Relaxed crystal structures

KNb3Se6 (P6322), relaxed in r2SCAN:
{"group": "P6_322", "cell": {"a": 6.063, "c": 17.181}, "sites": [["K", "2c", "1/3", "2/3", 0.25], ["Nb", "2a", 0, 0, 0], ["Nb", "4f", "1/3", "2/3", 0.0004], ["Se", "12i", 0.3337, 0.0024, 0.0964]]}

Hg3Nb2Se4 (Imm2), relaxed in r2SCAN:
{"group": "Imm2", "cell": {"a": 3.527, "b": 20.08, "c": 12.199}, "sites": [["Nb", "2a", 0, 0, 0.1662], ["Nb", "2a", 0, 0, 0.6667], ["Nb", "2b", 0, 0.5, 0.4058], ["Nb", "2b", 0, 0.5, 0.9033], ["Se", "4d", 0, 0.08, -0.0054], ["Se", "4d", 0, 0.079, 0.4936], ["Se", "4d", 0, 0.4164, 0.244], ["Se", "4d", 0, 0.4159, 0.7428], ["Hg", "4d", 0, 0.2152, 0.0983], ["Hg", "4d", 0, 0.2176, 0.4384], ["Hg", "4d", 0, 0.2249, 0.7699]]}

Au2NbSe2 (Imm2), relaxed in r2SCAN:
{"group": "Imm2", "cell": {"a": 3.421, "b": 20.758, "c": 5.866}, "sites": [["Nb", "2a", 0, 0, 0.3627], ["Nb", "2b", 0, 0.5, 0.3333], ["Se", "4d", 0, 0.0782, 0.0176], ["Se", "4d", 0, 0.4159, 0.0167], ["Au", "4d", 0, 0.1998, 0.0175], ["Au", "4d", 0, 0.1999, 0.52]]}

Au2NbSe2 (Pm), no spin, relaxed in r2SCAN:
{"group": "Pm", "cell": {"a": 5.942, "b": 3.452, "c": 10.254, "beta": 98.46}, "sites": [["Nb", "1a", 0.3333, 0, 0], ["Nb", "1b", 0.8518, 0.5, -0.0005], ["Se", "1a", 0.0493, 0, 0.1651], ["Se", "1b", 0.5538, 0.5, 0.1627], ["Se", "1a", 0.9682, 0, 0.8311], ["Se", "1b", 0.47, 0.5, 0.84], ["Au", "1a", 0.1254, 0, 0.4168], ["Au", "1a", 0.615, 0, 0.4267], ["Au", "1b", 0.4055, 0.5, 0.588], ["Au", "1b", 0.9145, 0.5, 0.5766]]}
